Relaxed point defects in Cu6Al5 (Cmmm)

Each is one defect in a periodic cell, named by the atoms that it adds and removes. Nearby atoms may have rearranged, and its site needn't be the most stable one. Unless it was free, the lattice is the bulk crystal's, which may come from another functional.

One Cu vacancy (Al30Cu35), relaxed in r2SCAN:
65
Lattice="-6.1234 -6.0728 5.9515 -6.1234 6.0728 5.9515 -6.1234 6.0728 -5.9515" pbc="T T T"
Al -6.286 4.321 -3.286
Cu -8.178 6.045 -3.113
Cu -6.173 2.223 -1.566
Cu -4.276 4.117 -1.574
Cu -10.268 6.04 -1.591
Cu -2.025 1.772 -1.474
Cu -10.179 1.965 -1.498
Cu -8.089 4.101 -1.496
Al -10.194 8.063 -0.08
Al -4.126 2.018 -0.031
Al -10.219 4.051 0.039
Al -12.246 6.073 0.045
Al -8.167 6.096 0.009
Al -8.157 2.053 0.053
Al -6.127 4.075 0.153
Al -1.934 -0.132 0.277
Al -10.311 0.133 0.277
Cu -8.019 -0.022 1.527
Cu -4.226 0.023 1.527
Cu -10.21 10.044 1.467
Cu -6.111 1.804 1.634
Cu -12.299 4.075 1.576
Cu -8.194 4.21 1.624
Cu -10.202 6.089 1.594
Cu -8.232 8.02 1.584
Cu -12.193 8.071 1.576
Al -12.083 1.753 2.665
Cu -10.19 0.029 2.838
Al -3.926 -2.031 2.882
Al -8.32 2.031 2.882
Al -10.238 4.005 2.949
Al -14.254 8.142 2.949
Al -8.233 -2.067 3.022
Al -4.012 2.068 3.022
Al -6.108 3.984 3.009
Al -14.273 4.101 3.081
Al -10.219 8.046 3.081
Cu -6.069 -1.833 4.302
Cu -6.177 1.833 4.302
Cu -12.246 0 4.443
Cu -8.1 0.034 4.361
Cu -14.092 1.957 4.378
Cu -12.195 3.851 4.386
Cu -10.009 5.996 4.448
Cu -14.483 6.15 4.448
Cu -10.28 1.972 4.456
Cu -8.189 4.109 4.454
Cu -16.344 4.302 4.477
Al -12.246 6.073 5.737
Al -6.109 -4.001 5.906
Al -8.175 -1.989 5.872
Al -6.136 4.002 5.906
Al -14.243 4.056 5.92
Al -10.202 -0.022 5.961
Al -8.149 2.023 5.991
Al -10.211 4.02 6.005
Al -12.241 1.999 6.105
Cu -8.158 -3.97 7.419
Cu -10.137 -1.947 7.535
Cu -8.166 -0.015 7.545
Cu -10.175 1.863 7.576
Cu -12.257 4.269 7.586
Cu -12.246 0 7.65
Al -12.261 2.09 8.961
Cu -12.246 0 10.402

One Al vacancy (Al29Cu36), relaxed in r2SCAN:
65
Lattice="-6.1234 -6.0728 5.9515 -6.1234 6.0728 5.9515 -6.1234 6.0728 -5.9515" pbc="T T T"
Al -6.127 4.015 -3.018
Cu -6.129 1.862 -1.624
Cu -2.037 1.875 -1.627
Cu -10.193 6.085 -1.553
Cu -6.13 6.067 -1.635
Cu -8.171 7.941 -1.601
Cu -8.155 4.168 -1.532
Al -6.098 -0.021 0.037
Al -2.036 0.025 0.021
Al -8.178 2.029 -0.046
Al -4.075 1.999 -0.038
Al -10.283 3.965 -0.033
Al -6.108 4.074 -0.02
Al -8.143 6.088 0.02
Al -10.189 8.111 0.044
Cu -12.218 0.026 1.538
Cu -8.24 0.022 1.51
Cu -10.2 1.884 1.528
Cu -6.126 1.927 1.528
Cu -8.169 4.151 1.528
Cu -4.063 -0.015 1.6
Cu -2.06 1.91 1.564
Cu -12.258 4.219 1.597
Cu -10.202 6.059 1.572
Cu -12.329 7.941 1.623
Cu -8.025 7.924 1.656
Al -8.154 -2.057 2.915
Al -12.255 2.078 2.911
Al -10.192 8.181 2.909
Al -4.06 -2.06 3.023
Al -8.153 2.053 2.955
Al -4.092 2.058 2.97
Al -14.317 4.01 2.976
Al -10.201 3.989 2.956
Al -6.102 4.016 2.953
Al -14.446 8.095 3.073
Cu -6.13 -1.811 4.324
Cu -8.156 -0.023 4.343
Cu -10.21 1.827 4.313
Cu -12.255 4.218 4.336
Cu -8.158 4.209 4.349
Cu -6.273 6.018 4.349
Cu -10.192 6.086 4.311
Cu -10.185 -1.886 4.363
Cu -6.114 1.908 4.384
Cu -16.333 4.183 4.44
Cu -14.219 6.034 4.403
Al -16.426 6.3 5.703
Cu -6.129 -3.996 5.902
Al -8.099 -2.072 5.926
Al -12.247 2.004 5.889
Al -8.169 2.011 5.916
Al -10.201 4.075 5.892
Al -10.197 0 5.955
Al -6.132 0.014 5.96
Al -14.272 4.029 5.963
Al -6.137 4.058 5.961
Cu -10.227 2.002 7.431
Cu -10.189 -1.946 7.452
Cu -8.182 0.009 7.55
Cu -12.197 4.033 7.5
Cu -8.192 4.111 7.494
Cu -16.333 4.355 7.458
Cu -12.197 0.05 7.581
Al -12.036 2.036 9.159
